Relaxed surfaces of Hg3B2F12 (P63)

Miller indices refer to the conventional cell with roughly a = 6.8 Å, c = 11.7 Å. A slab's termination, or an adsorbate's site, needn't be the most stable one. Unless it was free, the lattice is the bulk crystal's, which may come from another functional.

A (11-20) slab (16 B, 96 F and 24 Hg atoms), relaxed in r2SCAN+rVV10:
136
Lattice="11.7293 0 0 0 11.6937 0 0 0 29.3707" pbc="T T F"
F 2.244 2.98 7.418
F 10.132 2.345 7.9
F 4.819 5.568 8.432
Hg 8.159 2.612 8.532
Hg 0.389 2.965 8.59
F 4.831 0.633 8.697
Hg 3.947 3.058 8.711
F 8.672 5.019 8.708
F 6.122 3.092 8.83
F 2.595 10.331 8.838
F 7.106 0.351 8.861
F 6.198 7.345 9.018
F 10.932 5.1 9.054
F 2.06 0.884 9.246
B 5.867 0.142 9.49
B 5.347 6.333 9.469
B 9.681 5.486 9.574
F 5.712 10.403 9.611
F 9.617 6.876 9.664
F 9.697 9.479 9.69
B 2.066 11.264 9.73
F 2.024 3.912 9.861
F 0.742 10.914 10.043
F 4.202 6.998 10.097
F 5.982 5.532 10.395
Hg 7.889 8.843 10.529
Hg 3.998 9.142 10.75
F 5.835 0.697 10.753
F 8.113 2.464 10.774
F 11.484 2.705 10.773
F 9.486 4.93 10.845
Hg 11.425 8.822 10.833
F 2.902 11.208 10.88
F 4.195 2.85 11.01
F 1.732 8.632 11.469
F 0.024 6.446 11.612
F 6.15 8.486 11.625
F 8.08 11.046 11.719
Hg 1.896 3.059 11.825
Hg 6.162 3.129 11.761
F 10.572 0.556 12.225
Hg 9.798 2.912 12.203
F 3.028 5.203 12.191
F 9.603 8.571 12.227
F 1.118 0.704 12.384
F 5.209 5.171 12.879
B 11.713 6.021 12.946
B 11.697 0.184 12.962
F 7.819 3.861 13.045
F 0.03 4.586 12.975
F 3.905 9.659 12.976
F 0.043 10.442 12.964
B 7.79 11.417 13.034
F 7.76 1.137 13.126
F 3.947 7.067 13.121
B 3.935 5.639 13.158
F 6.524 10.914 13.388
F 10.532 6.431 13.551
F 1.088 6.519 13.634
F 2.075 2.725 13.905
Hg 2.029 8.837 13.87
F 8.766 10.935 13.905
Hg 5.648 8.717 14.033
F 5.497 2.744 14.156
F 11.579 0.623 14.279
Hg 9.97 8.787 14.325
F 9.983 2.739 14.444
F 3.533 5.223 14.432
F 7.611 8.586 14.927
F 2.331 11.07 14.939
Hg 7.624 2.94 15.046
F 6.015 6.469 15.092
F 0.367 8.591 15.214
Hg 0.217 2.871 15.338
Hg 3.835 2.99 15.501
F 8.827 5.088 15.466
F 3.79 8.572 15.465
F 4.776 0.672 15.737
F 7.062 0.585 15.82
F 11.07 5.067 15.983
F 1.918 1.22 16.249
F 9.834 6.984 16.244
B 1.93 11.486 16.212
B 9.804 5.571 16.337
F 9.775 9.708 16.326
B 5.881 0.174 16.425
F 1.959 3.813 16.395
F 5.822 4.595 16.406
B 5.897 6.031 16.408
F 5.835 10.433 16.396
F 0.655 11.018 16.492
F 4.747 6.55 16.986
F 7.991 2.724 17.143
F 7.022 6.402 17.145
Hg 7.796 8.759 17.168
F 2.836 11.05 17.179
Hg 3.968 8.906 17.546
Hg 11.432 8.976 17.609
F 11.444 2.639 17.745
F 9.514 5.199 17.651
F 5.841 0.599 17.758
F 4.132 2.785 17.902
F 1.67 8.697 18.361
Hg 6.169 2.975 18.538
F 2.962 5.362 18.491
F 8.108 10.777 18.526
Hg 1.866 3.295 18.621
F 0.03 6.544 18.618
F 9.481 8.311 18.597
F 6.11 8.552 18.597
Hg 9.705 2.996 18.841
F 11.612 11.379 18.976
F 1.663 1.151 19.273
F 5.123 5.067 19.328
F 3.84 9.759 19.51
B 3.799 5.417 19.641
F 7.976 1.029 19.707
F 7.897 3.632 19.68
F 0.153 4.556 19.76
B 7.913 11.333 19.797
B 0.518 0.486 19.901
B 11.727 5.989 19.881
F 3.805 6.731 20.125
F 6.662 10.947 20.317
F 11.396 1.498 20.353
F 3.269 4.484 20.533
F 10.488 6.197 20.51
F 11.472 8.939 20.541
F 1.034 6.48 20.674
Hg 1.917 8.905 20.66
F 8.922 10.866 20.663
Hg 9.435 8.459 20.839
Hg 5.476 8.812 20.78
F 1.046 11.415 20.939
F 7.462 8.192 21.471
F 3.62 8.827 21.952

A (11-21) slab (16 B, 96 F and 24 Hg atoms), relaxed in r2SCAN+rVV10 with the first 71 atoms held:
136
Lattice="11.7293 0 0 5.8646 12.1741 0 0 0 29.2717" pbc="T T F"
B 9.774 2.536 11.335
F 3.804 5.673 11.359
F 13.79 11.758 11.365
B 5.865 2.963 11.459
F 13.982 8.081 11.604
F 9.774 3.893 11.728
F 17.299 11.668 11.679
F 9.963 11.616 11.855
F 4.679 3.234 12.132
F 6.952 3.187 12.295
F 9.477 1.751 12.445
F 9.774 6.413 12.458
F 4.777 9.215 12.497
Hg 7.713 11.607 12.616
F 5.865 7.214 12.69
F 7.05 9.168 12.66
Hg 11.924 11.564 12.764
Hg 15.551 11.513 12.94
B 13.684 8.153 12.961
Hg 7.908 5.366 13.149
B 5.865 8.579 13.085
F 12.423 7.617 13.207
Hg 11.535 5.314 13.325
F 13.684 9.509 13.354
Hg 4.016 5.272 13.472
F 2.946 1.416 13.599
F 11.827 2.816 13.575
F 14.648 7.474 13.701
F 5.171 1.273 14.094
F 13.495 4.873 14.121
F 13.684 12.029 14.084
F 11.729 0.656 14.316
F 6.159 4.822 14.297
F 5.767 8.644 14.47
B 3.91 1.595 14.588
F 9.668 4.731 14.611
F 7.925 10.817 14.617
B 11.729 2.021 14.711
F 8.117 7.139 14.856
F 11.435 10.726 14.931
F 3.91 2.951 14.98
F 15.828 10.675 15.107
F 10.544 2.292 15.384
F 1.088 2.245 15.547
F 3.612 0.809 15.697
F 3.91 5.471 15.71
F 10.642 8.273 15.75
F 11.729 6.272 15.942
F 12.915 8.226 15.913
Hg 13.578 10.665 15.869
Hg 6.059 10.622 16.016
B 7.82 7.211 16.214
Hg 9.686 10.571 16.192
B 11.729 7.637 16.337
Hg 13.773 4.424 16.401
F 6.559 6.675 16.459
Hg 5.67 4.373 16.577
F 7.82 8.567 16.606
Hg 9.88 4.33 16.725
F 5.963 1.874 16.827
F 8.811 0.475 16.852
F 8.783 6.532 16.954
F 11.035 0.331 17.346
F 7.82 11.087 17.336
F 7.631 3.932 17.373
F 12.024 3.881 17.55
F 11.729 11.888 17.568
F 11.631 7.702 17.722
B 9.774 0.653 17.84
F 3.804 3.79 17.864
F 13.79 9.875 17.87
F 11.454 4.675 6.825
F 11.361 2.783 8.119
B 11.519 4.163 8.072
F 2.06 0.531 8.319
F 5.779 0.465 8.661
F 12.748 4.507 8.704
F 8.579 8.005 8.719
F 10.435 4.746 8.875
F 9.87 0.048 9.045
F 3.922 6.713 8.978
F 10.747 10.059 9.116
F 13.032 9.924 9.232
Hg 7.777 0.341 9.27
Hg 11.937 0.594 9.401
F 11.762 8.029 9.455
F 8.064 10.165 9.489
Hg 3.812 0.073 9.599
B 11.837 9.445 9.74
B 8.055 8.803 9.756
Hg 13.78 6.322 9.911
F 6.714 8.429 9.984
Hg 5.674 6.262 10.165
Hg 9.942 6.494 10.211
F 8.834 2.355 10.317
F 5.939 3.762 10.301
F 7.662 5.878 10.8
F 2.018 0.747 10.892
F 11.066 2.244 10.865
F 8.868 8.528 10.879
F 12.052 5.788 11.026
F 5.86 1.601 11.075
F 11.748 9.618 11.118
B 5.825 1.088 17.966
F 14.006 6.129 18.149
F 9.778 2.021 18.227
F 5.51 9.674 18.354
F 10.011 9.704 18.407
F 4.585 1.265 18.579
F 6.867 1.321 18.861
F 9.699 4.736 18.896
F 5.636 6.067 18.897
F 15.37 12.038 18.963
Hg 7.756 9.626 19.085
F 7.411 7.501 19.281
Hg 11.952 9.789 19.261
B 13.798 6.21 19.528
Hg 15.446 9.507 19.458
Hg 7.827 3.564 19.706
Hg 11.381 3.527 19.824
F 12.511 5.762 19.864
B 6.255 6.776 19.892
F 13.912 7.57 19.899
F 8.443 11.57 19.929
Hg 3.702 3.05 20.002
F 1.599 2.77 20.186
F 3.021 5.463 20.227
F 5.773 3.433 20.291
F 5.426 7.779 20.42
F 13.666 10.059 20.504
F 10.642 11.327 20.646
F 9.559 3.043 20.907
F 6.808 5.971 20.851
B 9.36 11.729 21.068
F 3.509 0.911 21.371
F 8.9 10.937 22.07

A (21-30) slab (20 B, 120 F and 30 Hg atoms), relaxed in r2SCAN+rVV10 with the first 76 atoms held:
170
Lattice="11.6937 0 0 0 17.9168 0 0 0 27.2345" pbc="T T F"
F 8.601 10.811 11.298
B 0.179 5.119 11.401
F 4.605 5.119 11.401
B 6.026 5.119 11.401
F 10.452 5.119 11.401
Hg 2.957 10.902 11.354
Hg 8.804 17.253 11.447
F 2.755 17.344 11.503
F 2.755 2.935 11.845
F 6.473 3.911 11.923
F 8.601 15.16 11.948
F 5.136 1.329 11.979
Hg 8.804 2.932 11.952
Hg 2.957 15.066 11.999
F 1.147 8.958 12.14
F 3.771 8.958 12.14
B 11.429 8.958 12.14
F 6.473 6.175 12.186
F 5.136 13.914 12.177
F 5.136 11.632 12.262
F 6.473 16.789 12.31
F 0.627 4.967 12.708
F 10.982 7.842 12.841
F 10.982 10.124 12.755
F 0.627 15.581 12.832
B 5.582 12.798 12.878
F 6.994 12.798 12.878
F 9.618 12.798 12.878
F 10.982 2.51 13.039
Hg 8.804 6.69 13.019
Hg 2.957 0.907 13.065
F 2.755 6.596 13.07
F 0.627 17.845 13.095
F 8.601 0.904 13.172
F 8.601 4.412 13.515
Hg 2.957 4.503 13.571
B 0.179 16.637 13.617
F 4.605 16.637 13.617
B 6.026 16.637 13.617
F 10.452 16.637 13.617
F 2.755 10.945 13.72
Hg 8.804 10.854 13.664
F 2.755 14.453 14.062
F 6.473 15.429 14.139
Hg 2.957 8.667 14.216
F 8.601 8.761 14.165
F 5.136 12.847 14.196
Hg 8.804 14.45 14.169
F 1.147 2.56 14.356
F 3.771 2.56 14.356
B 11.429 2.56 14.356
F 5.136 7.515 14.394
F 6.473 17.693 14.403
F 5.136 5.233 14.479
F 6.473 10.39 14.527
F 0.627 16.485 14.925
F 10.982 3.725 14.972
F 0.627 9.182 15.049
F 10.982 1.443 15.058
B 5.582 6.399 15.095
F 6.994 6.399 15.095
F 9.618 6.399 15.095
Hg 8.804 0.292 15.235
F 2.755 0.198 15.287
F 0.627 11.446 15.312
Hg 2.957 12.425 15.282
F 10.982 14.028 15.255
F 8.601 12.422 15.389
F 8.601 15.93 15.731
B 0.179 10.238 15.834
F 4.605 10.238 15.834
B 6.026 10.238 15.834
F 10.452 10.238 15.834
Hg 2.957 16.021 15.787
F 2.755 4.546 15.937
Hg 8.804 4.455 15.881
F 2.941 12.317 6.992
F 2.824 16.038 7.582
F 4.907 8.87 7.697
F 5.47 6.661 7.775
F 5.697 12.001 7.93
Hg 3.47 10.629 8.091
Hg 2.377 14.011 8.307
B 5.606 7.837 8.432
F 9.534 7.51 8.535
F 6.965 8.224 8.503
F 0.592 10.375 8.451
F 0.446 12.641 8.473
F 7.691 11.046 8.584
F 0.301 15.48 8.573
B 6.461 11.613 9.017
F 2.5 1.619 9.212
B 0.129 11.446 9.169
Hg 2.957 17.461 9.159
F 2.903 5.685 9.309
Hg 8.917 5.734 9.304
F 10.402 11.406 9.298
F 2.815 9.288 9.629
F 10.205 14.417 9.562
F 5.104 7.795 9.744
Hg 8.82 9.276 9.71
Hg 3.001 3.651 9.753
F 8.703 3.801 9.794
F 5.761 10.711 9.791
F 3.192 12.41 9.836
F 6.818 12.776 9.784
B 11.41 15.181 9.807
F 5.145 0.141 9.998
F 5.135 2.428 9.951
F 3.433 15.249 9.975
F 6.467 5.286 10.091
F 0.676 11.487 10.463
F 0.617 14.408 10.537
F 11.049 16.343 10.466
F 0.598 4.077 10.575
B 5.602 1.31 10.661
F 6.994 1.295 10.67
F 9.57 1.148 10.779
Hg 3.015 7.255 10.837
F 10.986 8.919 10.808
Hg 8.911 12.99 10.777
F 0.642 6.338 10.876
F 8.533 7.437 11.044
F 2.686 7.92 16.19
F 5.139 6.438 16.426
Hg 8.862 8.103 16.397
F 6.489 9.02 16.359
Hg 3.064 2.367 16.457
F 3.723 14.21 16.456
B 11.449 14.047 16.574
F 1.147 14.062 16.564
F 6.464 0.949 16.697
F 6.445 11.28 16.66
F 6.523 3.87 16.772
F 5.202 16.931 16.769
F 0.62 10.071 17.143
F 10.992 15.217 17.236
F 9.28 0.108 17.26
F 10.982 12.929 17.284
B 5.564 0.176 17.428
F 9.038 2.947 17.398
F 11.608 4.647 17.444
F 2.856 11.557 17.44
F 0.971 2.581 17.451
Hg 2.973 6.081 17.525
F 10.951 7.563 17.491
Hg 8.848 11.707 17.482
F 8.662 6.069 17.606
F 4.358 0.94 17.673
F 4.555 3.952 17.937
Hg 3.07 9.623 17.931
F 8.75 9.672 17.925
F 8.347 13.738 18.023
B 5.976 3.911 18.066
Hg 8.804 15.814 18.076
B 0.614 3.744 18.217
F 1.844 4.311 18.651
F 1.118 7.134 18.732
F 3.687 7.847 18.7
F 6.148 17.794 18.662
F 6.293 2.716 18.761
F 6.438 4.982 18.784
B 11.453 7.52 18.803
Hg 8.224 1.346 18.928
Hg 9.317 4.728 19.144
F 11.544 3.356 19.304
F 10.754 6.488 19.538
F 11.317 8.697 19.46
F 8.671 17.236 19.652
F 8.788 3.041 20.243

A (11-23) slab (20 B, 120 F and 30 Hg atoms), relaxed in r2SCAN+rVV10 with the first 78 atoms held:
170
Lattice="11.7293 0 0 5.8646 15.4895 0 0 0 28.4878" pbc="T T F"
Hg 7.713 9.687 11.404
Hg 11.924 9.587 11.52
B 15.639 13.042 11.545
F 3.91 2.82 11.635
F 8.117 4.692 11.561
Hg 3.821 9.466 11.659
Hg 2.043 1.579 11.823
F 5.767 6.22 11.843
B 11.729 13.377 11.836
Hg 5.67 1.459 11.962
Hg 9.88 1.358 12.077
F 11.729 3.449 12.182
F 15.342 11.863 12.222
F 7.631 0.724 12.499
F 15.639 14.108 12.471
F 0.295 0.604 12.637
F 10.544 13.34 12.561
F 12.817 13.229 12.689
F 6.559 3.598 12.821
B 7.82 4.187 12.823
F 10.642 5.346 12.848
F 3.804 0.389 12.884
F 7.925 8.13 12.889
F 13.684 9.454 12.914
F 12.915 5.235 12.976
B 11.729 4.522 13.114
F 11.435 7.916 13.135
F 8.811 11.075 13.129
F 8.783 3.26 13.21
F 4.099 7.795 13.274
F 5.865 10.084 13.461
F 11.035 10.737 13.518
F 7.82 5.253 13.749
F 5.963 12.355 13.695
Hg 13.578 7.467 13.961
F 2.252 2.472 14.117
Hg 6.059 7.366 14.076
B 9.774 10.822 14.101
F 9.774 0.599 14.192
Hg 9.686 7.246 14.215
F 11.631 3.999 14.399
B 5.865 11.157 14.392
Hg 13.773 14.848 14.379
Hg 5.67 14.728 14.518
Hg 9.88 14.627 14.633
F 5.865 1.229 14.739
F 9.477 9.642 14.778
F 9.774 11.888 15.027
F 4.679 11.12 15.117
F 7.631 13.993 15.055
F 6.952 11.009 15.245
F 12.024 13.873 15.193
F 0.694 1.378 15.377
B 1.955 1.967 15.379
F 4.777 3.126 15.405
F 13.79 5.91 15.445
F 15.533 13.658 15.44
F 7.05 3.015 15.533
F 7.82 7.234 15.47
B 5.865 2.302 15.67
F 5.57 5.695 15.692
F 14.676 8.854 15.686
F 2.918 1.04 15.766
F 9.963 5.575 15.83
F 11.729 7.863 16.017
F 5.171 8.516 16.075
F 1.955 3.033 16.305
F 11.827 10.135 16.251
Hg 7.713 5.246 16.517
Hg 11.924 5.146 16.633
F 8.117 0.251 16.673
B 3.91 8.601 16.658
F 9.774 13.868 16.748
Hg 3.821 5.025 16.771
B 11.729 8.936 16.949
Hg 7.908 12.628 16.935
F 5.767 1.779 16.955
Hg 11.535 12.507 17.074
F 10.618 10.675 6.842
F 12.868 10.479 7.287
F 11.477 8.669 7.578
B 11.556 10.015 7.645
F 7.928 12.617 7.681
F 9.644 15.455 7.928
Hg 9.872 12.767 8.13
F 4.06 2.243 8.184
F 11.856 13.18 8.26
F 15.788 11.823 8.441
F 5.842 0.806 8.462
F 11.657 1.335 8.53
F 9.671 4.495 8.539
F 5.86 14.523 8.469
B 4.496 0.911 8.628
F 2.559 5.966 8.954
F 11.348 10.489 8.989
Hg 6.084 11.939 8.989
Hg 13.574 11.957 8.977
B 11.744 0.141 9.285
Hg 7.885 3.844 9.297
Hg 11.472 3.6 9.514
F 5.696 5.607 9.619
Hg 3.954 3.97 9.671
F 1.764 3.056 9.912
F 1.214 0.166 10.036
F 4.146 0.845 10.008
F 6.158 3.03 9.977
F 7.897 11.394 10.001
F 10.643 0.104 10.167
B 13.744 6.18 10.232
F 9.621 2.598 10.348
F 12.427 5.667 10.255
F 6.973 7.387 10.272
F 4.683 7.532 10.313
F 13.775 10.229 10.39
B 5.791 6.729 10.54
F 13.697 7.5 10.638
F 5.598 10.075 10.621
F 14.671 13.328 10.565
F 11.744 12.309 10.913
F 5.183 12.975 10.986
F 2.862 5.451 11.112
F 9.911 9.183 11.104
F 11.815 14.59 11.134
Hg 15.693 12.428 17.204
F 17.081 15.259 17.239
F 3.631 7.426 17.359
F 10.965 2.072 17.565
F 10.501 8.836 17.619
F 3.91 9.687 17.573
F 13.48 11.818 17.621
F 6.096 11.797 17.72
F 12.784 8.753 17.839
F 9.661 11.46 17.795
F 8.24 3.671 17.921
F 1.901 4.977 17.92
B 13.665 15.253 17.947
F 12.387 14.692 17.968
B 11.48 0.833 18.083
F 1.138 0.965 18.26
F 5.784 5.099 18.291
F 8.719 6.578 18.363
F 14.61 14.33 18.369
F 10.962 6.117 18.625
F 4.091 2.816 18.74
F 7.822 0.863 18.849
Hg 6.358 2.761 19.076
F 10.853 0.677 19.331
Hg 2.122 2.984 19.25
B 9.743 6.393 19.295
F 15.648 11.756 19.319
F 7.973 13.319 19.294
Hg 9.791 2.898 19.522
F 3.889 5.549 19.498
F 7.51 9.416 19.456
Hg 9.607 9.95 19.504
Hg 13.762 10.3 19.512
B 5.263 5.608 19.625
Hg 5.568 10.221 19.558
F 11.703 10.718 19.64
F 5.761 6.841 19.832
F 11.953 3.338 19.911
F 9.46 5.297 20.122
F 9.896 7.551 20.071
F 3.693 9.332 20.342
F 5.718 4.64 20.528
F 7.939 2.818 20.563
B 7.912 12.772 20.597
F 6.72 12.017 20.724
F 9.013 11.862 20.751
F 7.983 13.745 21.536

A (10-10) slab (8 B, 48 F and 12 Hg atoms), relaxed in r2SCAN+rVV10:
68
Lattice="6.7719 0 0 0 11.6937 0 0 0 25.8415" pbc="T T F"
F 0.579 11.295 6.562
F 6.318 9.346 7.292
B 6.542 10.797 7.514
F 5.241 11.319 7.499
F 0.142 3.278 7.967
F 4.125 3.109 8.11
Hg 4.277 9.08 8.145
F 2.23 8.938 8.187
Hg 2.126 3.101 8.254
F 2.816 0.72 8.834
F 4.012 6.561 8.797
F 0.305 10.926 8.808
Hg 5.627 3.171 9.821
F 5.673 8.662 9.834
F 2.007 6.732 9.874
B 3.461 0.373 10.017
F 4.779 0.827 10.025
B 3.315 6.232 9.964
F 3.253 4.811 10.073
Hg 1.141 9.052 10.137
F 3.485 10.629 10.099
F 1.041 2.876 10.484
F 6.37 5.379 10.635
F 2.759 0.864 11.112
F 3.955 6.732 11.09
F 4.712 2.958 11.789
B 6.743 5.815 11.919
F 6.743 7.234 11.941
Hg 4.697 9.015 11.871
F 0.02 9.941 11.93
F 2.525 8.819 11.973
Hg 2.419 3.192 12.102
F 1.257 5.371 12.226
F 5.825 5.348 12.862
F 4.333 11.195 12.979
F 2.129 11.218 13.615
Hg 0.967 9.039 13.74
F 3.415 1.387 13.901
F 0.861 2.972 13.869
F 3.366 4.094 13.911
B 3.415 11.662 13.923
Hg 5.461 3.168 13.971
F 5.446 8.805 14.052
F 0.627 6.711 14.73
F 6.203 0.885 14.751
F 3.787 11.226 15.206
F 2.344 8.723 15.357
Hg 2.245 3.205 15.704
F 6.673 4.783 15.742
B 6.697 6.22 15.824
F 5.379 6.674 15.816
F 0.133 10.658 15.769
B 0.071 0.385 15.877
F 1.379 0.885 15.968
F 4.485 2.815 16.007
Hg 4.53 9.018 16.02
F 6.146 0.714 17.045
F 3.08 5.079 17.033
F 0.57 6.567 17.007
Hg 1.26 8.948 17.588
F 1.156 3.091 17.655
Hg 5.881 3.233 17.697
F 6.033 8.955 17.731
F 3.244 9.124 17.874
B 3.616 4.95 18.328
F 4.917 5.472 18.342
F 3.84 3.499 18.55
F 2.807 5.448 19.279

A (11-22) slab (16 B, 96 F and 24 Hg atoms), relaxed in r2SCAN+rVV10 with the first 60 atoms held:
136
Lattice="11.7293 0 0 0 13.513 0 0 0 26.2877" pbc="T T F"
Hg 2.043 3.746 10.846
F 0 5.651 10.845
F 5.865 12.407 10.845
F 11.435 10.217 10.936
Hg 5.67 3.654 11.005
Hg 9.88 3.577 11.138
F 10.642 7.639 11.141
F 4.099 10.125 11.095
B 7.82 6.496 11.335
F 1.186 7.554 11.287
B 9.774 13.253 11.335
F 6.559 5.917 11.444
B 5.865 0.124 11.558
B 0 6.88 11.558
F 7.631 3.034 11.671
F 0.295 2.942 11.83
Hg 1.849 9.932 11.832
F 8.783 5.659 11.89
F 9.774 0.962 12.043
F 7.82 7.718 12.043
Hg 6.059 9.855 11.964
F 3.804 2.779 12.113
Hg 9.686 9.763 12.123
F 9.477 12.223 12.223
F 4.679 0.225 12.276
F 6.952 0.14 12.423
F 2.252 5.057 12.93
F 11.631 6.61 12.918
F 2.946 11.621 13.263
F 9.774 3.232 13.358
F 7.82 9.989 13.358
F 2.061 8.684 13.583
F 0.098 12.985 13.576
F 5.171 11.363 13.709
Hg 7.908 2.049 13.776
F 5.865 3.954 13.776
F 0 10.71 13.776
Hg 11.535 1.957 13.935
F 5.57 8.52 13.866
F 9.963 8.428 14.025
Hg 4.016 1.88 14.068
F 4.777 5.942 14.071
F 7.05 5.857 14.217
B 1.955 4.8 14.265
B 3.91 11.556 14.265
F 0.694 4.221 14.374
B 5.865 5.184 14.488
B 0 11.94 14.488
F 1.766 1.338 14.602
F 6.159 1.246 14.76
F 2.918 3.962 14.82
Hg 7.713 8.235 14.762
Hg 0.194 8.158 14.894
F 9.668 1.082 15.043
F 1.955 6.021 14.973
F 3.91 12.778 14.973
Hg 3.821 8.066 15.053
F 3.612 10.526 15.153
F 10.544 12.041 15.207
F 1.088 11.956 15.353
F 1.169 7.06 6.905
F 9.541 5.948 7.013
F 3.414 2.319 7.291
F 0.84 9.294 7.49
F 5.066 7.494 7.552
F 11.66 2.996 7.683
Hg 7.795 5.522 7.931
B 1.063 8.021 7.925
F 11.709 0.699 7.954
F 5.553 1.989 8.046
F 2.04 11.885 7.959
F 6.726 8.997 8.119
Hg 11.452 5.325 8.199
F 4.521 9.619 8.231
B 4.214 1.957 8.325
F 5.854 12.002 8.254
B 5.447 8.614 8.423
B 11.724 1.908 8.61
F 5.999 5.029 8.71
F 11.711 7.592 8.743
F 2.264 7.979 8.7
F 9.828 11.232 8.698
F 3.817 0.724 8.892
F 1.856 5.021 8.854
Hg 3.806 6.164 8.864
Hg 7.771 11.605 8.864
Hg 0.202 11.681 8.939
F 9.602 4.5 9.21
Hg 3.868 11.836 9.263
F 1.171 2.049 9.365
F 3.996 2.972 9.408
F 10.602 2.003 9.456
F 5.353 8.081 9.725
F 8.107 6.785 9.997
F 8.799 13.323 10.326
F 5.959 1.175 10.646
F 2.009 11.687 10.551
F 7.861 10.163 10.672
F 3.925 5.148 10.784
F 11.037 13.062 10.763
F 5.764 4.915 15.87
F 7.936 3.168 16.003
F 1.889 8.259 16.194
F 3.919 1.624 16.255
F 10.927 3.432 16.343
F 8.627 10.022 16.291
F 11.093 5.765 16.352
F 8.269 6.989 16.443
F 5.788 8.342 16.533
Hg 2.082 0.267 16.678
Hg 5.594 0.084 16.812
F 10.641 9.06 16.868
B 11.362 4.514 17.041
F 7.605 12.951 17.023
Hg 9.672 13.486 16.982
F 0.018 0.494 17.215
F 1.015 4.463 17.296
B 9.536 9.877 17.328
B 7.699 2.899 17.351
F 6.457 2.266 17.525
F 4.094 6.21 17.451
F 3.914 9.034 17.648
Hg 6.428 6.168 17.745
F 5.806 10.335 17.726
B 5.295 9.087 17.75
F 10.013 11.101 17.769
F 3.757 12.944 17.753
F 8.711 2.097 17.887
Hg 2.156 6.595 17.927
F 7.659 4.124 18.056
Hg 9.87 6.891 18.169
F 10.674 4.63 18.275
F 8.976 9.159 18.395
F 0.333 7.146 18.655
F 5.743 8.3 18.815
F 7.998 6.538 19.176

A (11-21) slab (16 B, 96 F and 24 Hg atoms), relaxed in r2SCAN+rVV10 with the first 71 atoms held:
136
Lattice="11.7293 0 0 5.8646 12.1741 0 0 0 29.2717" pbc="T T F"
B 9.774 2.536 11.335
F 3.804 5.673 11.359
F 13.79 11.758 11.365
B 5.865 2.963 11.459
F 13.982 8.081 11.604
F 9.774 3.893 11.728
F 17.299 11.668 11.679
F 9.963 11.616 11.855
F 4.679 3.234 12.132
F 6.952 3.187 12.295
F 9.477 1.751 12.445
F 9.774 6.413 12.458
F 4.777 9.215 12.497
Hg 7.713 11.607 12.616
F 5.865 7.214 12.69
F 7.05 9.168 12.66
Hg 11.924 11.564 12.764
Hg 15.551 11.513 12.94
B 13.684 8.153 12.961
Hg 7.908 5.366 13.149
B 5.865 8.579 13.085
F 12.423 7.617 13.207
Hg 11.535 5.314 13.325
F 13.684 9.509 13.354
Hg 4.016 5.272 13.472
F 2.946 1.416 13.599
F 11.827 2.816 13.575
F 14.648 7.474 13.701
F 5.171 1.273 14.094
F 13.495 4.873 14.121
F 13.684 12.029 14.084
F 11.729 0.656 14.316
F 6.159 4.822 14.297
F 5.767 8.644 14.47
B 3.91 1.595 14.588
F 9.668 4.731 14.611
F 7.925 10.817 14.617
B 11.729 2.021 14.711
F 8.117 7.139 14.856
F 11.435 10.726 14.931
F 3.91 2.951 14.98
F 15.828 10.675 15.107
F 10.544 2.292 15.384
F 1.088 2.245 15.547
F 3.612 0.809 15.697
F 3.91 5.471 15.71
F 10.642 8.273 15.75
F 11.729 6.272 15.942
F 12.915 8.226 15.913
Hg 13.578 10.665 15.869
Hg 6.059 10.622 16.016
B 7.82 7.211 16.214
Hg 9.686 10.571 16.192
B 11.729 7.637 16.337
Hg 13.773 4.424 16.401
F 6.559 6.675 16.459
Hg 5.67 4.373 16.577
F 7.82 8.567 16.606
Hg 9.88 4.33 16.725
F 5.963 1.874 16.827
F 8.811 0.475 16.852
F 8.783 6.532 16.954
F 11.035 0.331 17.346
F 7.82 11.087 17.336
F 7.631 3.932 17.373
F 12.024 3.881 17.55
F 11.729 11.888 17.568
F 11.631 7.702 17.722
B 9.774 0.653 17.84
F 3.804 3.79 17.864
F 13.79 9.875 17.87
F 13.214 4.801 8.153
F 12.696 2.54 8.356
F 8.109 9.643 8.371
F 5.964 0.646 8.552
F 8.423 6.441 8.678
F 10.095 0.084 8.841
B 12.535 3.823 8.932
F 11.19 4.144 8.984
F 4.057 6.78 8.969
F 10.859 10.279 9.029
F 13.148 10.173 9.146
Hg 7.969 0.345 9.286
F 11.935 8.254 9.282
Hg 0.307 0.487 9.578
B 11.95 9.604 9.627
Hg 4.22 0.285 9.712
B 7.818 9.367 9.671
F 6.576 8.736 9.813
Hg 9.935 6.33 9.981
Hg 13.849 6.307 9.971
Hg 5.82 6.357 9.967
F 13.147 3.845 10.195
F 2.288 0.976 10.347
F 8.84 2.349 10.302
F 5.929 3.651 10.264
F 7.669 10.699 10.326
F 8.816 8.713 10.364
F 11.057 2.209 10.878
F 11.851 6.085 10.9
F 7.489 5.792 10.993
F 11.851 9.761 11.014
F 5.869 1.541 11.149
F 5.286 9.551 17.878
B 5.792 1.076 17.954
F 9.789 2.052 18.198
F 13.97 6.086 18.154
F 9.912 9.764 18.429
F 4.523 1.261 18.514
F 5.901 5.655 18.841
F 6.787 1.363 18.892
F 15.361 12.1 18.986
F 7.18 7.557 19.223
Hg 7.253 9.956 19.178
F 9.529 4.381 19.345
Hg 11.798 9.81 19.285
B 13.748 6.152 19.535
Hg 15.427 9.557 19.512
Hg 7.385 3.739 19.624
Hg 11.364 3.514 19.794
F 12.419 5.775 19.83
B 6.269 6.646 19.812
Hg 3.582 2.962 19.92
F 8.46 11.874 19.88
F 13.975 7.447 19.973
F 2.883 5.249 20.204
F 5.147 7.293 20.255
F 1.353 2.65 20.366
F 5.586 10.034 20.537
F 13.459 10.001 20.48
F 5.675 3.27 20.689
F 10.606 11.565 20.671
F 6.952 5.944 20.818
B 9.314 11.961 21.024
F 3.501 1.181 21.378
F 8.804 11.221 22.038
